Computed properties of Rb3HCl2 (P4/mmm)

This crystal was derived from Rb3HBr2 (P4/mmm; itself a randomly generated crystal) by replacing Br by Cl.

How was it computed?
We optimised the atoms and lattice with plane-wave PBE+D3(BJ) in ABINIT, keeping the symmetry. We then ran G0W0@LDA (ABINIT) and r2SCAN+D3(BJ) (GPAW) on the result.

Computing times, on virtual CPUs of a shared server
Method | k-points | One run
PBE+D3(BJ) (ABINIT) | 6×6×2 | 97 s on 1 CPU
r2SCAN+D3(BJ) (GPAW) | 6×6×2 | not given
HSE06@PBE (GPAW) | 3×3×1 | not given
G0W0@LDA (ABINIT) | 3×3×1 | 6.8 min on 6 CPUs
One run is the wall time to compute the 6-atom cell from scratch, at fixed geometry with those k-points, plus any analysis of its bands, orbitals and charges, which differs between methods.

A machine-learned potential finds that this structure, once disturbed, distorts and gains at least 61 meV per atom. The G0W0@LDA k-mesh misses a band edge, which was reached by a step of 0.49 eV along the PBE+D3(BJ) bands.

Where are the atoms?
data_Rb3HCl2
_symmetry_space_group_name_H-M 'P4/mmm'
_symmetry_Int_Tables_number 123
_cell_length_a 4.524
_cell_length_b 4.524
_cell_length_c 10.742
_cell_angle_alpha 90
_cell_angle_beta 90
_cell_angle_gamma 90
loop_
_atom_site_label
_atom_site_fract_x
_atom_site_fract_y
_atom_site_fract_z
H1 0.5 0.5 0.5
Cl1 0 0 0.2006
Rb1 0.5 0.5 0.2168
Rb2 0 0 0.5

What is known of its stability?
At 0 K, PBE+D3(BJ) finds no imaginary vibration at the zone centre.

What does the calculation predict?
Property | Method and value
Band gap (eV) | PBE+D3(BJ) gives 3.05, G0W0@LDA gives 5.47, r2SCAN+D3(BJ) gives 3.57
Formation energy (eV/atom) | PBE+D3(BJ) gives −1.403
Volume per atom (Å³) | PBE+D3(BJ) gives 36.64
Highest TO phonon at Γ (cm⁻¹) | PBE+D3(BJ) gives 565

In PBE+D3(BJ) the gap is indirect; the valence edge is mainly H s; the conduction edge is mainly Rb s and Cl s.